Relaxed crystal structures

Ni3InN (Pm-3m), relaxed in PBEsol:
{"group": "Pm-3m", "cell": {"a": 3.819}, "sites": [["Ni", "3c", 0, 0.5, 0.5], ["In", "1a", 0, 0, 0], ["N", "1b", 0.5, 0.5, 0.5]]}
